Relaxed structures: amorphous SiO2/HfO2 with an oxide layer of 75% Al and 25% Th

Each slab has the added oxide between SiO2 below and HfO2 above. Learned potentials melted, quenched and relaxed it. DFT then relaxed only its middle, for up to 12 steps.

A slab (Al6Hf24O109Si24Th2), relaxed in r2SCAN:
165
Lattice="10.5 0 0 0 10.5 0 0 0 29" pbc="T T F"
O 7.79 6.24 5.427
O 10.41 6.859 5.417
O 4.939 6.402 5.478
O 6.233 4.165 5.652
O 9.533 4.225 5.757
O 2.525 7.428 5.802
O 0.733 9.463 5.788
O 2.498 0.951 5.967
O 7.831 2.153 6.049
Si 6.339 5.727 5.982
Si 9.263 5.832 6.009
O 10.414 1.648 6.073
Si 0.988 7.881 6.137
O 5.089 1.95 6.211
Si 1.001 0.464 6.415
Si 6.422 2.822 6.519
Si 9.294 2.764 6.483
Si 3.802 6.824 6.594
Si 3.625 1.691 6.878
O 2.949 3.075 7.365
O 3.467 5.588 7.627
O 6.349 5.993 7.589
O 9.305 6.053 7.634
O 4.55 7.909 7.559
O 0.857 7.606 7.74
O 0.977 0.293 8.02
O 1.061 4.887 7.976
O 3.947 0.714 8.112
O 9.174 3.035 8.106
O 6.599 3.22 8.106
O 7.126 8.416 8.063
Si 2.572 4.368 8.239
Si 5.906 7.375 8.294
Si 0.24 6.236 8.369
O 9.079 9.995 8.752
O 6.504 0.295 8.857
Si 7.905 3.385 9.083
Si 7.565 9.588 9.082
Si 5.003 0.718 9.345
Si 0.064 10.491 9.284
O 2.858 3.964 9.78
O 8.149 4.809 9.826
O 10.419 6.335 9.947
O 5.601 7.138 9.892
O 4.893 2.196 9.993
O 10.449 1.421 10.092
O 0.618 9.347 10.239
O 7.96 2.293 10.305
O 5.213 4.782 10.499
O 4.738 10.129 10.532
Si 4.208 3.524 10.598
O 7.227 9.124 10.605
Si 9.157 5.629 10.776
Si 9.191 1.579 11.084
Si 4.977 6.281 11.172
O 3.414 6.615 11.431
Si 5.909 9.525 11.49
O 8.935 0.055 11.624
O 8.584 6.849 11.616
O 9.905 4.643 11.842
Th 10.115 8.477 11.96
O 3.978 3.298 12.186
O 5.392 8.229 12.288
O 9.337 2.235 12.557
O 6.373 0.093 12.658
O 5.47 5.829 12.809
Al 2.6 7.223 12.826
O 1.982 8.908 12.772
O 1.02 6.401 12.993
Si 0.011 5.148 13.249
O 1.229 0.918 13.341
O 3.823 0.374 13.439
Hf 8.308 0.32 13.622
Si 2.355 10.3 13.587
Hf 4.941 3.995 13.723
Al 0.124 2.168 13.765
O 9.244 9.177 13.829
Al 5.33 7.5 13.884
O 0.755 3.849 13.975
Al 5.37 0.236 14.241
O 3.593 7.147 14.292
O 9.449 5.635 14.367
O 5.775 2.148 14.582
O 9.447 1.448 14.875
O 3.473 4.23 14.892
O 6.742 7.274 14.905
O 4.952 9.055 15.079
O 6.973 10.414 15.086
O 6.606 4.397 15.186
O 2.212 9.775 15.176
Hf 7.977 5.91 15.629
Hf 1.78 4.633 15.822
Si 6.448 2.906 15.952
Hf 3.364 8.027 16.222
O 1.941 6.507 16.283
Si 1.873 0.239 16.516
O 2.808 1.546 16.501
Hf 6.7 8.927 16.517
Al 9.183 1.111 16.622
O 7.87 2.481 16.579
O 0.176 3.756 16.749
O 0.364 0.545 16.775
O 8.306 7.456 16.874
O 5.291 3.022 17.032
O 5.05 7.424 17.179
O 8.327 10.137 17.169
Al 3.662 2.701 17.544
O 2.327 9.473 17.499
O 2.616 4.182 17.62
O 8.371 5.122 17.553
O 5.427 10.067 17.602
Hf 9.456 3.578 18.207
O 9.243 1.623 18.493
O 2.836 7.242 18.723
Hf 8.617 6.803 18.811
Hf 1.84 5.493 19.038
O 0.246 7.148 19.03
O 7.44 8.408 18.973
O 3.884 1.964 19.07
Hf 8.576 10.294 19.13
Hf 4.947 0.417 19.278
Hf 1.6 8.76 19.318
Th 5.117 6.979 19.453
O 0.013 4.585 19.587
O 6.987 5.848 19.681
O 10.455 9.832 19.776
O 6.873 0.308 19.932
O 3.577 5.175 19.886
O 3.483 9.654 19.866
O 1.702 3.295 21.456
O 5.2 3.294 21.456
O 8.701 3.295 21.457
O 1.699 8.545 21.457
O 5.202 8.545 21.459
O 8.701 8.545 21.459
O 1.705 5.82 21.649
O 1.702 0.57 21.652
O 5.204 0.569 21.651
O 8.701 0.569 21.656
O 5.201 5.82 21.652
O 8.702 5.818 21.655
Hf 3.452 4.706 21.941
Hf 6.951 4.707 21.941
Hf 10.453 4.706 21.94
Hf 3.452 9.957 21.941
Hf 6.952 9.956 21.945
Hf 10.452 9.956 21.943
Hf 1.703 2.042 23.039
Hf 5.203 2.041 23.039
Hf 8.702 2.041 23.041
Hf 1.704 7.29 23.039
Hf 5.202 7.291 23.041
Hf 8.703 7.291 23.041
O 3.452 3.334 23.412
O 6.948 3.333 23.411
O 10.453 3.332 23.41
O 3.448 8.584 23.411
O 6.951 8.583 23.417
O 10.452 8.581 23.414
O 3.453 0.894 23.465
O 6.951 0.893 23.47
O 10.453 0.893 23.466
O 3.453 6.143 23.468
O 6.95 6.144 23.465
O 10.455 6.141 23.465

A slab (Al6Hf24O109Si24Th2), relaxed in r2SCAN:
165
Lattice="10.5 0 0 0 10.5 0 0 0 29" pbc="T T F"
O 8.519 3.264 5.434
O 7.074 5.351 5.363
O 4.987 6.878 5.523
O 9.658 9.838 5.554
O 0.181 1.954 5.702
O 0.359 4.674 5.715
O 10.15 7.222 5.726
O 5.812 2.971 5.801
O 3.707 4.437 5.838
O 2.232 6.563 5.793
O 7.643 7.976 5.803
Si 7.146 3.866 6.031
Si 6.57 6.749 6.013
Si 9.993 3.36 6.125
Si 3.713 6.039 6.186
Si 9.18 8.419 6.23
Si 0.732 6.16 6.294
Si 0.029 0.477 6.354
O 3.584 1.677 6.446
Si 4.358 3.107 6.535
O 1.559 10.446 6.562
Si 2.772 0.63 7.404
O 6.54 6.491 7.602
O 9.819 3.483 7.737
O 7.267 3.893 7.656
O 9.779 0.637 7.798
O 3.912 6.239 7.79
O 9.44 8.628 7.849
O 0.684 6.24 7.924
O 3.672 9.899 8.006
O 4.418 3.445 8.105
O 2.139 1.494 8.633
Si 8.556 4.02 8.611
Si 5.299 6.483 8.614
O 8.817 5.601 8.934
Si 9.726 9.904 8.875
O 5.147 7.965 9.175
Si 10.396 6.028 9.333
O 0.794 9.756 9.263
Si 4.11 9.155 9.394
Si 4.518 3.978 9.609
O 5.194 5.434 9.806
O 8.181 3.055 9.88
Si 2.421 2.166 10.099
O 2.998 3.709 10.126
O 0.24 7.412 10.146
O 8.876 9.874 10.236
O 5.069 10.119 10.238
O 2.822 8.633 10.293
O 5.558 3.116 10.433
O 0.386 4.952 10.433
Si 1.208 8.685 10.386
O 1.038 2.04 10.89
Si 7.035 2.795 11.025
O 3.539 1.41 11.066
Si 5.03 0.733 11.371
O 6.575 1.273 11.449
O 0.55 9.351 11.764
Si 9.315 9.46 11.782
Al 0.845 5.248 12.072
O 7.479 3.61 12.298
O 8.648 8.115 12.267
O 1.98 6.551 12.387
O 9.229 0.288 12.702
Th 0.664 1.265 12.848
O 4.807 0.164 12.877
O 0.911 3.75 13.207
O 10.033 5.668 13.29
Si 2.956 6.812 13.63
Al 8.745 6.956 13.574
O 4.007 5.576 13.692
O 3.744 8.377 13.703
Al 7.384 4.258 13.886
O 7.424 5.958 14.002
Si 3.847 10.009 13.973
O 2.414 0.312 14.117
Si 10.413 4.448 14.361
O 8.99 3.608 14.612
O 6.024 3.541 14.77
O 9.629 7.704 14.835
Al 4.447 4.363 14.879
O 2.306 6.995 15.112
O 0.369 1.811 15.157
O 3.699 2.689 15.203
O 4.518 10.296 15.445
O 7.64 1.528 15.755
Al 9.215 2.231 15.808
O 0.535 4.611 15.818
Hf 5.718 1.687 15.918
Hf 2.182 1.61 15.98
Si 9.549 8.596 16.113
O 0.238 9.716 16.206
O 4.33 5.412 16.309
Th 3.892 7.735 16.381
O 8.018 9.105 16.358
O 9.69 2.657 17.44
O 5.256 2.836 17.492
O 2.324 3.042 17.524
O 9.929 7.85 17.572
O 2.148 0.543 17.667
O 5.928 0.511 17.682
Hf 0.507 4.324 17.885
O 9.142 5.252 18.046
O 2.235 5.546 17.997
O 5.519 8.159 17.953
O 2.469 8.325 18.02
Hf 4.041 4.448 18.103
Hf 7.356 9.681 18.107
Hf 0.697 9.596 18.202
O 9.268 0.018 18.288
O 6.045 5.233 18.257
Al 7.632 4.546 18.628
O 7.58 2.925 19.213
Hf 5.67 1.737 19.331
Hf 9.335 1.728 19.322
Hf 2.346 1.81 19.381
Hf 2.106 6.938 19.448
Hf 5.992 6.893 19.411
Hf 9.389 6.967 19.351
O 7.685 8.134 19.382
O 0.564 2.984 19.482
O 3.987 3.136 19.665
O 4.061 6.082 19.729
O 0.699 0.476 19.848
O 0.51 5.668 19.815
O 0.514 8.224 19.76
O 7.383 0.49 19.871
O 4.04 0.579 19.87
O 7.677 5.717 19.979
O 2.308 1.679 21.528
O 5.814 1.676 21.528
O 9.311 1.679 21.531
O 2.308 6.93 21.53
O 5.813 6.927 21.525
O 9.314 6.928 21.525
O 2.312 4.401 21.725
O 5.812 4.399 21.718
O 9.312 4.399 21.727
O 5.813 9.648 21.721
O 2.311 9.652 21.727
O 9.311 9.65 21.722
Hf 0.56 0.266 22.014
Hf 4.062 0.264 22.01
Hf 7.562 0.266 22.012
Hf 0.562 5.516 22.013
Hf 4.062 5.515 22.009
Hf 7.562 5.514 22.008
Hf 2.312 2.928 23.114
Hf 5.811 2.928 23.111
Hf 9.311 2.928 23.117
Hf 2.311 8.178 23.115
Hf 5.812 8.177 23.111
Hf 9.311 8.177 23.111
O 0.561 1.633 23.488
O 4.061 1.632 23.483
O 7.562 1.633 23.487
O 0.562 4.076 23.541
O 4.063 4.074 23.536
O 7.558 4.076 23.538
O 0.559 6.883 23.488
O 4.064 6.881 23.483
O 7.563 6.883 23.481
O 0.559 9.326 23.539
O 4.062 9.323 23.538
O 7.56 9.325 23.538

A slab (Al6Hf24O109Si24Th2), relaxed in r2SCAN:
165
Lattice="10.5 0 0 0 10.5 0 0 0 28" pbc="T T F"
O 1.726 0.815 5.067
O 8.563 4.352 5.121
O 8.873 7.211 5.201
O 9.904 9.843 5.189
O 4.494 1.259 5.266
O 7.326 1.817 5.391
O 9.898 2.016 5.426
O 2.766 3.223 5.449
Si 0.227 0.651 5.73
O 5.592 3.574 5.673
O 6.58 5.995 5.73
Si 2.967 1.622 5.76
Si 8.563 2.838 5.807
Si 8.208 5.837 5.777
Si 5.797 2.002 5.934
O 1.761 5.754 5.953
Si 9.53 8.482 6.016
Si 2.728 4.519 6.402
Si 5.654 4.928 6.538
O 0.451 7.987 6.57
O 4.114 5.325 6.664
Si 1.43 6.865 7.104
O 8.553 8.902 7.229
O 0.432 0.506 7.345
O 8.64 5.703 7.348
O 2.876 1.287 7.354
O 8.455 3.114 7.42
O 5.712 1.647 7.505
O 2.737 7.598 7.735
O 2.188 3.916 7.817
O 6.353 4.644 7.984
Si 7.969 4.474 8.195
Si 1.719 0.686 8.329
O 0.811 6.047 8.356
O 6.681 10.021 8.647
Si 8.082 9.222 8.727
Si 6.044 1 8.955
Si 1.558 4.797 9.028
O 2.189 9.804 9.006
Si 2.905 8.352 9.175
O 8.013 7.812 9.522
O 4.459 8.577 9.633
O 9.06 10.219 9.568
O 1.589 1.601 9.698
O 7.311 1.731 9.721
O 0.352 3.936 9.687
O 8.157 4.363 9.748
O 4.779 1.122 9.966
O 2.698 5.123 10.116
O 2.215 7.529 10.374
Si 8.482 0.923 10.493
Si 0.582 2.601 10.532
O 9.751 1.823 10.87
Si 7.287 4.445 11.103
Si 7.787 7.504 11.11
Si 4.905 8.48 11.222
O 5.713 3.937 11.259
Si 2.881 6.261 11.339
O 7.229 6.023 11.396
O 6.503 8.449 11.486
Th 3.47 1.177 11.771
O 4.24 7.107 11.754
O 7.846 0.335 11.864
O 1.437 2.98 11.857
O 9.152 7.686 11.935
O 4.309 9.765 12.024
O 8.171 3.584 12.119
O 1.398 6.176 12.277
O 3.526 4.969 12.427
O 1.131 9.142 12.419
Al 0.268 7.613 12.562
Si 4.986 4.253 12.707
Al 1.237 4.457 12.858
O 4.311 2.876 13.437
Si 8.011 0.364 13.453
O 10.091 4.585 13.601
O 6.23 4.601 13.713
O 2.28 0.818 13.794
O 9.557 0.28 13.866
O 7.329 1.772 14.033
Hf 8.083 3.793 14.042
Hf 0.775 9.94 14.116
O 7.089 9.81 14.289
O 1.857 4.003 14.446
O 0.095 7.92 14.394
Al 3.484 3.58 14.928
O 5.317 7.515 15.136
O 4.607 0.391 15.201
O 9.389 2.724 15.386
O 4.124 5.085 15.379
Al 2.985 0.808 15.452
Al 6.649 8.55 15.459
Hf 0.195 4.271 15.553
Hf 6.364 0.994 15.709
O 8.62 5.132 15.671
Al 9.893 7.422 15.924
Si 4.744 6.36 16.072
O 8.167 7.91 16.12
O 1.641 10.334 16.108
O 3.119 2.424 16.22
O 0.452 6.032 16.53
O 8.204 0.568 16.607
O 6.194 2.739 16.615
O 6.199 9.632 16.894
O 0.769 3.035 17.133
O 6.035 5.891 17.057
Hf 9.508 1.946 17.275
O 10.434 8.469 17.263
O 3.81 6.759 17.372
Hf 7.886 5.181 17.531
O 8.409 3.335 18.082
Th 8.372 9.313 18.121
O 3.386 9.447 18.09
Hf 1.416 9.769 18.111
O 10.042 0.319 18.328
Hf 2.536 2.791 18.257
O 4.379 1.434 18.438
O 9.075 6.412 18.444
Hf 5.921 2.696 18.587
O 4.183 4.054 18.57
Hf 0.576 6.326 18.599
Hf 5.11 9.962 18.662
Hf 4.876 5.886 18.804
O 6.81 0.892 19.104
O 1.831 1.118 19.052
O 1.595 4.642 19.068
O 6.481 8.223 19.118
O 6.575 4.684 19.152
O 1.511 7.962 19.174
O 0.189 2.791 20.774
O 5.439 2.791 20.78
O 0.187 6.293 20.775
O 5.437 6.294 20.78
O 0.187 9.791 20.775
O 5.436 9.792 20.781
O 2.718 2.792 20.973
O 7.966 2.793 20.977
O 2.716 6.292 20.974
O 7.964 6.295 20.978
O 2.715 9.792 20.974
O 7.964 9.793 20.977
Hf 1.604 1.043 21.258
Hf 6.853 1.043 21.265
Hf 1.605 4.54 21.258
Hf 6.854 4.543 21.264
Hf 1.603 8.042 21.258
Hf 6.851 8.044 21.267
Hf 4.19 2.791 22.364
Hf 9.442 2.792 22.362
Hf 4.187 6.291 22.364
Hf 9.44 6.293 22.361
Hf 4.187 9.792 22.365
Hf 9.44 9.792 22.361
O 0.235 1.043 22.729
O 5.484 1.042 22.737
O 0.236 4.54 22.729
O 5.484 4.542 22.734
O 0.235 8.043 22.732
O 5.483 8.042 22.739
O 3.042 1.043 22.787
O 8.295 1.043 22.79
O 3.043 4.542 22.788
O 8.296 4.545 22.789
O 3.042 8.042 22.786
O 8.295 8.044 22.79

A slab (Al6Hf24O109Si24Th2), relaxed in r2SCAN:
165
Lattice="10.5 0 0 0 10.5 0 0 0 29" pbc="T T F"
O 9.453 1.031 5.431
O 2.692 1.472 5.443
O 0.976 9.902 5.423
O 9.105 8.671 5.629
O 3.424 9.337 5.616
O 3.265 4.152 5.665
O 4.354 6.725 5.689
O 8.498 3.562 5.812
Si 9.963 10.041 5.942
Si 2.359 10.477 6.038
O 0.69 3.065 6.061
O 5.934 4.643 6.101
Si 9.647 2.476 6.226
Si 2.338 2.895 6.193
O 8.193 6.123 6.156
Si 4.397 5.188 6.304
Si 4.208 8.184 6.436
Si 7.524 4.675 6.541
O 5.645 8.907 6.714
Si 8.807 7.499 6.763
O 10.143 7.243 7.626
O 9.979 10.101 7.564
O 2.252 0.192 7.67
O 2.799 2.696 7.75
O 9.347 2.107 7.789
O 3.351 7.867 7.789
O 7.481 0.161 7.916
O 3.961 5.355 7.872
O 7.769 8.031 7.869
Si 6.704 9.219 7.899
O 7.533 4.379 8.127
Si 9.003 0.622 8.346
Si 2.952 1.328 8.614
Si 3.072 6.487 8.624
O 1.5 6.109 8.758
O 4.458 0.77 8.878
Si 0.419 7.318 9.049
O 5.754 9.037 9.17
Si 7.803 4.188 9.733
O 1.294 8.5 9.682
O 9.175 0.415 9.918
O 2.101 1.579 9.945
Si 4.954 10.151 9.974
O 7.338 2.66 10.09
O 3.598 6.814 10.097
O 9.679 7.182 10.169
O 9.303 4.413 10.39
O 6.837 5.152 10.613
Al 2.71 8.188 10.719
O 6.164 0.343 10.832
O 7.086 7.749 10.837
O 3.759 9.581 10.849
Si 8.67 7.779 11.24
Si 6.798 1.723 11.272
Si 1.591 1.821 11.435
Si 9.476 0.228 11.47
O 0.787 3.21 11.607
Si 6.763 6.356 11.667
O 0.506 0.621 11.751
Si 10.066 4.256 11.853
O 9.135 9.193 11.949
O 8.231 1.225 12.14
O 5.694 2.493 12.178
O 2.125 7.582 12.243
O 2.917 1.894 12.369
O 0.345 5.573 12.508
O 8.313 6.665 12.48
O 5.562 6.157 12.688
O 8.99 3.734 12.934
Si 4.416 1.873 13.043
Si 1.262 6.705 13.22
O 4.803 0.36 13.327
Al 8.709 2.204 13.691
O 10.124 1.367 14.075
Al 5.147 6.949 14.169
O 0.502 7.834 14.19
O 6.46 8.166 14.179
Al 5.281 9.516 14.22
O 4.258 2.838 14.339
O 3.964 8.331 14.327
O 2.21 6.134 14.498
Th 8.733 7.804 14.788
O 7.452 1.846 14.864
O 8.409 9.894 15.313
Al 0.49 1.029 15.459
Th 2.984 4.13 15.479
Hf 2.296 8.254 15.473
O 4.93 5.974 15.614
Si 7.333 0.513 15.732
O 1.245 9.926 15.745
O 5.824 10.278 15.701
O 9.538 6.054 15.764
O 1.384 2.509 15.907
O 9.956 0.996 17.012
O 3.767 8.59 17.05
O 1.445 7.692 17.275
O 9.411 8.111 17.336
O 7.254 0.683 17.354
O 4.181 4.112 17.416
O 1.592 4.662 17.385
Hf 10.438 6.126 17.498
O 6.551 7.873 17.471
O 9.576 4.235 17.596
Hf 5.571 6.009 17.571
O 6.627 4.261 17.67
Hf 5.403 9.77 17.746
O 4.772 1.261 17.826
Hf 0.416 2.702 17.809
Hf 0.273 9.698 17.787
O 1.675 0.867 18.029
Al 5.388 2.927 18.279
O 4.037 6.314 18.808
Hf 2.79 7.981 18.947
Hf 8.149 4.351 19.039
Hf 8.024 7.96 18.955
Hf 8.162 0.94 19.107
Hf 2.832 4.58 19.069
O 9.175 6.218 19.08
Hf 3.206 1.121 19.186
O 9.261 9.776 19.177
O 9.339 2.514 19.257
O 3.989 9.708 19.278
O 6.733 6.17 19.434
O 6.692 9.681 19.441
O 6.749 2.589 19.477
O 1.548 2.917 19.475
O 1.543 6.224 19.506
O 1.33 9.316 19.458
O 4.1 2.949 19.555
O 2.628 7.942 21.149
O 2.63 0.943 21.154
O 7.88 0.942 21.155
O 2.629 4.436 21.152
O 7.879 4.439 21.157
O 7.877 7.94 21.154
O 5.351 0.938 21.343
O 0.1 4.441 21.348
O 5.351 4.434 21.348
O 0.1 7.942 21.35
O 5.35 7.936 21.346
O 0.102 0.945 21.35
Hf 1.219 2.693 21.638
Hf 6.469 2.687 21.637
Hf 1.214 6.19 21.633
Hf 6.465 6.186 21.637
Hf 1.216 9.693 21.636
Hf 6.467 9.688 21.636
Hf 3.883 0.936 22.737
Hf 9.132 0.942 22.741
Hf 3.88 4.434 22.738
Hf 9.132 4.439 22.741
Hf 3.878 7.936 22.735
Hf 9.128 7.939 22.74
O 2.588 2.691 23.113
O 7.838 2.69 23.113
O 2.584 6.191 23.105
O 7.834 6.193 23.112
O 2.586 9.688 23.109
O 7.835 9.69 23.112
O 5.03 2.683 23.162
O 10.28 2.693 23.166
O 5.025 6.185 23.161
O 10.276 6.189 23.162
O 5.027 9.687 23.159
O 10.277 9.692 23.161

A slab (Al6Hf24O109Si24Th2), relaxed in r2SCAN:
165
Lattice="10.5 0 0 0 10.5 0 0 0 29" pbc="T T F"
O 9.097 1.572 5.294
O 8.231 4.339 5.383
O 7.171 6.848 5.384
O 8.261 9.441 5.44
O 0.413 10.182 5.684
Si 9.341 0.075 5.945
O 3.192 10.084 6.035
Si 8.939 3.014 6.086
O 5.529 4.785 6.055
Si 7.1 5.345 6.065
Si 7.196 8.347 6.072
O 5.653 8.899 6.09
O 5.599 0.946 6.269
O 2.897 3.779 6.508
O 10.487 3.394 6.597
Si 4.717 10.113 6.655
Si 1.708 10.411 6.667
O 1.726 1.472 7.106
O 7.702 2.66 7.11
Si 4.393 4.19 7.113
Si 1.526 3.075 7.171
Si 6.295 1.896 7.407
O 9.164 0.213 7.563
O 7.541 5.536 7.624
O 7.702 8.119 7.602
O 5.116 2.912 7.809
O 1.435 9.415 7.923
O 4.138 5.215 8.346
O 4.487 10.1 8.264
O 6.744 0.899 8.598
Si 7.386 6.855 8.568
O 1.603 3.578 8.704
Si 8.28 0.438 8.883
O 5.848 6.997 9.067
Si 1.599 9.204 9.516
Si 4.935 5.782 9.645
O 9.028 1.566 9.73
O 8.496 6.68 9.705
O 8.125 9.682 9.908
Si 4.294 9.983 9.851
O 0.79 7.883 9.952
O 3.119 8.875 9.978
Si 1.058 3.811 10.204
O 1.184 0.09 10.277
O 5.907 4.639 10.281
O 9.944 3.79 10.38
O 3.693 0.86 10.493
O 1.406 5.337 10.625
O 5.585 9.454 10.617
O 4.092 6.342 10.886
Si 9.052 2.566 10.975
O 1.782 2.63 11.068
Si 0.935 6.797 11.147
Si 7.105 9.391 11.141
Si 2.197 1.056 11.153
Si 8.493 6.741 11.32
O 7.518 2.955 11.437
Si 6.737 4.355 11.637
O 7.47 7.916 11.712
O 7.902 5.403 11.947
O 9.996 6.854 11.882
O 2.064 7.208 12.238
O 9.748 2.041 12.307
Si 3.509 6.492 12.388
O 7.224 10.326 12.423
O 2.214 0.51 12.669
O 5.834 4.452 12.973
O 3.297 4.982 13.03
O 4.412 7.302 13.44
Si 4.494 4.34 13.886
Al 1.512 10.16 13.96
Al 6.963 9.92 14.076
O 4.517 2.737 14.214
O 0.825 8.515 14.332
O 10.406 0.369 14.397
Th 9.138 2.374 14.373
O 6.99 1.164 14.548
O 8.182 8.746 14.612
O 9.483 4.439 14.687
Al 9.8 9.28 14.84
Al 5.138 7.588 14.998
Si 5.811 2.144 15.107
O 5.638 9.317 15.055
O 1.569 3.396 15.168
O 4.59 5.056 15.382
O 6.608 6.639 15.45
O 2.442 10.116 15.466
O 6.725 3.389 15.613
O 4.853 1.226 16.003
Hf 1.901 7.85 15.984
Hf 0.323 4.708 16.093
O 10.091 6.709 16.129
Th 2.534 1.793 16.237
Al 6.363 5.035 16.236
O 2.137 5.867 16.233
O 3.909 7.892 16.287
O 10.025 2.533 16.52
Hf 8.266 7.389 16.538
O 9.581 9.271 16.57
Hf 5.103 9.927 17.023
Al 3.632 5.155 17.118
O 7.712 5.528 17.466
O 6.415 8.325 17.609
O 6.586 0.512 17.71
O 5.338 4.696 17.707
O 2.839 3.642 17.76
O 1.394 8.316 17.837
O 3.677 0.667 18.015
O 1.033 0.759 18.027
O 0.252 4.363 18.19
Hf 10.186 9.506 18.398
Hf 10.092 2.381 18.455
O 3.204 6.031 18.731
O 8.852 7.979 18.71
O 8.236 2.979 18.927
O 9.123 0.569 19.085
Hf 6.765 4.422 19.108
Hf 7.182 1.115 19.436
Hf 1.841 4.498 19.39
Hf 2.446 0.444 19.535
Hf 2.364 7.698 19.529
Hf 7.03 7.971 19.458
O 3.548 9.264 19.624
O 1.126 2.583 19.946
O 5.961 2.698 19.96
O 6.289 6.174 19.99
O 0.987 9.521 20.03
O 6.391 9.745 20.046
O 1.001 6.217 20.063
O 2.181 0.897 21.642
O 7.433 0.905 21.649
O 2.183 4.401 21.643
O 7.434 4.395 21.649
O 2.183 7.899 21.647
O 7.432 7.899 21.648
O 4.905 0.9 21.838
O 10.154 0.899 21.838
O 4.905 4.398 21.841
O 10.156 4.4 21.84
O 4.906 7.898 21.842
O 10.154 7.9 21.841
Hf 0.77 2.65 22.124
Hf 6.023 2.649 22.134
Hf 6.02 6.148 22.131
Hf 0.771 6.15 22.13
Hf 0.77 9.649 22.128
Hf 6.02 9.65 22.129
Hf 3.434 0.897 23.227
Hf 8.686 0.899 23.232
Hf 3.433 4.397 23.23
Hf 8.686 4.398 23.233
Hf 3.435 7.898 23.231
Hf 8.685 7.899 23.232
O 2.14 2.65 23.597
O 7.391 2.652 23.612
O 2.14 6.149 23.605
O 7.391 6.15 23.604
O 2.14 9.653 23.602
O 7.39 9.653 23.602
O 4.581 2.647 23.656
O 9.834 2.648 23.653
O 4.581 6.147 23.656
O 9.832 6.149 23.655
O 4.581 9.648 23.653
O 9.832 9.649 23.656

A slab (Al6Hf24O109Si24Th2), relaxed in r2SCAN:
165
Lattice="10.5 0 0 0 10.5 0 0 0 29" pbc="T T F"
O 8.244 7.063 5.247
O 8.393 4.509 5.257
O 7.973 9.884 5.331
O 0.347 5.81 5.468
O 7.394 2.097 5.599
O 5.726 4.216 5.732
O 3.001 4.612 5.761
Si 9.213 5.822 5.783
O 9.852 1.128 5.935
Si 7.237 3.66 6.035
Si 8.248 0.815 6.107
Si 8.273 8.459 6.088
O 0.649 3.451 6.178
Si 1.443 4.853 6.271
O 4.195 2.248 6.368
Si 4.308 3.884 6.455
O 9.821 8.393 6.525
Si 0.405 1.994 6.815
O 1.873 1.411 7.066
O 1.326 9.439 7.335
O 9.158 5.789 7.41
Si 3.43 1.327 7.455
O 7.431 8.527 7.503
O 7.485 3.846 7.648
O 3.8 10.243 7.56
O 7.784 0.582 7.661
O 1.698 5.361 7.802
Si 0.031 8.687 7.928
O 4.382 4.26 8.059
O 3.086 7.684 8.122
O 10.147 2.132 8.21
Si 2.68 9.255 8.183
Si 8.338 4.94 8.506
Si 7.905 9.722 8.542
Si 1.965 6.646 8.741
O 0.535 7.417 8.798
O 3.798 1.893 8.928
O 9.495 9.501 8.872
Si 4.483 3.281 9.341
O 9.524 4.324 9.438
O 7.381 5.715 9.511
Si 9.834 2.765 9.64
O 6.016 2.95 9.641
O 2.35 9.579 9.759
O 7.008 9.709 9.88
O 8.449 2.129 10.22
O 2.555 6.165 10.159
O 0.565 2.589 10.703
O 3.812 3.948 10.66
O 5.243 6.161 10.725
Si 7.065 2.746 10.812
Si 3.785 5.539 11.007
Si 6.852 6.01 11.061
O 7.651 7.495 11.142
Si 7.44 9.069 11.327
Si 2.649 9.708 11.343
O 3.895 0.177 11.549
O 7.24 4.246 11.558
O 6.54 1.644 11.861
O 8.674 9.93 11.861
O 2.885 8.25 12.046
O 1.331 10.249 12.158
Si 0.439 2.942 12.29
Al 5.342 0.448 12.406
O 0.68 4.518 12.547
O 6.207 9.29 12.474
O 3.467 5.774 12.588
O 9.414 2.528 12.666
Al 8.799 0.851 12.784
O 6.673 6.168 12.863
Si 2.917 7.161 13.231
O 1.513 2.069 13.261
Si 1.214 0.437 13.615
O 1.473 6.746 13.872
O 4.914 0.953 14.03
O 5.233 3.921 13.991
Th 7.359 4.131 13.988
Si 0.599 5.346 13.962
O 10.132 0.435 14.053
O 7.707 1.22 14.112
Hf 6.274 7.722 14.104
O 9.532 5.688 14.3
O 3.979 7.762 14.368
O 8.045 8.189 14.615
O 2.268 10.368 14.713
Th 3.67 2.829 14.967
Al 6.354 0.723 15.144
O 1.265 4.355 15.062
Al 9.088 1.288 15.366
O 9.049 3.107 15.473
O 6.613 6.116 15.53
O 5.749 9.533 15.54
Hf 8.827 6.885 15.891
Hf 3.596 9.298 15.874
O 5.868 2.255 16.011
O 7.862 0.391 16.423
O 10.32 1.32 16.663
O 2.376 2.497 16.651
Hf 0.405 3.379 16.72
O 10.26 7.891 16.668
O 9.815 5.241 17.088
O 2.54 8.047 17.107
O 4.104 0.272 17.179
O 4.7 4.524 17.221
O 5.097 8.174 17.504
Hf 5.911 6.247 17.567
O 7.717 7.185 17.63
O 1.767 4.921 17.736
Hf 6.173 3.051 17.794
Hf 0.858 6.701 17.813
Hf 6.263 9.953 17.826
Hf 9.038 0.982 18.2
O 7.274 4.665 18.227
O 6.985 1.42 18.474
O 9.662 3.017 18.482
Al 9.003 4.676 18.843
O 7.931 9.487 18.756
Hf 3.315 4.385 18.889
Hf 3.254 1.108 18.954
Hf 3.5 8.307 18.993
O 10.363 10.424 19.086
O 4.761 2.802 19.181
O 4.597 6.307 19.179
Al 8.397 7.783 19.176
O 9.744 6.331 19.281
O 2.406 9.936 19.302
O 2.184 2.748 19.365
O 5.057 9.918 19.493
O 1.783 7.096 19.567
O 7.129 7.251 20.335
O 9.409 8.291 20.612
O 8.928 4.213 20.693
O 3.762 4.654 20.896
O 6.393 1.272 21.005
O 9.1 1.377 21.033
O 6.291 4.719 21.014
O 3.83 8.124 21.02
Hf 10.188 10.184 20.97
O 3.78 1.274 21.055
O 1.008 4.747 21.238
Hf 0.339 6.743 21.221
Hf 5.27 3.001 21.391
Hf 5.376 6.534 21.421
Hf 10.438 2.945 21.498
O 1.08 1.088 21.563
Hf 5.177 10.213 21.734
O 1.102 8.691 21.768
Hf 7.951 7.955 22.093
O 5.976 8.482 22.223
Hf 7.862 4.647 22.417
O 9.255 6.38 22.429
Hf 2.556 4.749 22.541
O 8.69 9.855 22.532
Hf 7.73 1.334 22.57
Hf 2.655 1.47 22.702
Hf 2.796 8.096 22.678
O 3.903 3.071 22.932
O 6.624 3.086 22.899
O 6.825 6.321 22.919
O 3.981 6.362 22.94
O 1.527 6.505 22.982
O 9.099 3.004 23.051
O 1.425 3.079 23.104
O 3.357 10.051 23.127
O 6.114 0.391 23.309
